Relaxed surfaces of CaCdBe2F8 (I-4m2)

Miller indices refer to the conventional cell with roughly a = 6.8 Å, c = 6.1 Å. A slab's termination, or an adsorbate's site, needn't be the most stable one. Unless it was free, the lattice is the bulk crystal's, which may come from another functional.

A (100) slab (6 Be, 3 Ca, 3 Cd and 24 F atoms), relaxed in r2SCAN:
36
Lattice="6.0167 0 0 0 6.8803 0 0 0 24.3319" pbc="T T F"
F 0.443 0 7.557
F 1.01 3.44 7.558
Be 1.513 0 8.64
F 2.545 1.189 8.598
F 2.545 5.692 8.598
F 4.982 2.242 8.652
Be 6.005 3.44 8.663
F 4.982 4.638 8.652
Cd 4.593 0 8.754
Ca 2.922 3.44 8.751
F 0.649 0 9.958
F 0.897 3.44 9.967
F 4.01 0 10.947
F 3.51 3.44 10.951
Ca 0.041 0 12.166
Be 3.033 0 12.166
F 2.068 1.221 12.166
F 5.457 2.223 12.166
Cd 1.47 3.44 12.166
Be 4.488 3.44 12.166
F 5.457 4.658 12.166
F 2.068 5.659 12.166
F 4.01 0 13.385
F 3.51 3.44 13.381
F 0.649 0 14.374
F 0.897 3.44 14.365
Cd 4.593 0 15.578
Ca 2.922 3.44 15.581
Be 1.513 0 15.692
F 2.545 1.189 15.734
F 4.982 2.242 15.68
Be 6.005 3.44 15.669
F 4.982 4.638 15.68
F 2.545 5.692 15.734
F 0.443 0 16.775
F 1.01 3.44 16.774

A (110) slab (6 Be, 3 Ca, 3 Cd and 24 F atoms), relaxed in r2SCAN with the first 12 atoms held:
36
Lattice="5.7201 0 0 -2.5558 5.1174 0 0 0 28.8993" pbc="T T F"
F 0.34 2.185 12.375
F 2.824 2.933 12.375
Ca 0 0 13.235
Be 1.582 2.559 13.235
F 1.803 1.281 14.095
F 1.362 3.837 14.095
F 4.659 1.281 14.811
F -1.495 3.837 14.811
Cd 2.86 0 15.667
Be -1.278 2.559 15.667
F 3.202 2.182 16.524
F -0.037 2.935 16.524
F 1.183 0.555 7.465
F 1.981 4.563 7.465
Be 0 0 8.26
Ca 1.582 2.559 8.416
F -0.322 1.293 9.164
F 3.486 3.824 9.164
F 2.613 1.284 9.964
F 0.552 3.833 9.964
Be 2.86 0 10.808
Cd -1.278 2.559 10.799
F 4.098 0.386 11.662
F -0.934 4.731 11.662
F 1.239 0.383 17.233
F 1.926 4.734 17.233
Be 0 0 18.09
Ca 1.582 2.559 18.103
F -0.253 1.288 18.935
F 3.418 3.83 18.935
F 2.503 1.267 19.743
F 0.661 3.851 19.743
Cd -1.278 2.559 20.494
Be 2.86 0 20.634
F 4.033 0.626 21.439
F -0.869 4.491 21.439

A (310) slab (10 Be, 5 Ca, 5 Cd and 40 F atoms), relaxed in r2SCAN with the first 24 atoms held:
60
Lattice="6.0167 0 0 -3.0083 10.8787 0 0 0 27.1138" pbc="T T F"
F 2.477 4.413 11.544
Be 1.504 3.264 11.927
Cd 4.512 3.264 11.927
F -2.037 10.494 11.861
F 0.971 6.912 11.993
F 2.477 2.114 12.31
F 5.045 1.153 12.63
Be 0 0 13.015
Ca 3.008 0 13.015
F 3.54 7.232 12.953
F 0.531 3.647 13.077
F 2.037 9.725 13.399
F -0.531 8.765 13.72
F 3.979 3.967 14.037
Be -1.504 7.615 14.103
Cd 1.504 7.615 14.103
F 0.971 0.384 14.168
F -0.531 6.466 14.486
F 2.037 5.505 14.806
F 3.54 0.705 15.129
Ca 0 4.351 15.191
Be 3.008 4.351 15.191
F 3.54 7.998 15.252
F 2.037 3.198 15.575
F 4.159 1.941 7.536
F 1.966 3.207 8.162
Be 3.06 2.215 8.561
F 0.511 9.404 8.645
Ca 0.051 2.153 8.709
F 2.121 0.977 8.988
F 5.611 0.006 9.265
F 1.034 6.132 9.713
Be 1.567 9.762 9.679
F 3.987 2.657 9.803
Cd -1.359 9.791 9.785
F 2.604 8.623 10.004
F -0.987 7.634 10.402
F 0.533 2.858 10.784
Be 0.033 6.496 10.78
Ca 2.962 6.527 10.846
F 0.688 10.165 10.928
F -0.995 5.352 11.138
F -0.519 2.263 16.001
F 0.845 8.331 16.183
Cd 1.527 1.087 16.271
Be 4.456 1.126 16.348
F 3.982 4.762 16.336
F 5.489 0.007 16.746
F -1.102 9.87 17.068
F 0.57 4.94 17.316
Ca 2.855 8.705 17.335
F 3.415 1.486 17.398
Be -0.069 8.735 17.423
F -1.094 7.594 17.827
F 2.354 6.651 18.154
Cd 4.467 5.462 18.416
Be 1.458 5.401 18.55
F 0.944 9.107 18.471
F 2.606 4.447 18.981
F 0.305 5.63 19.567
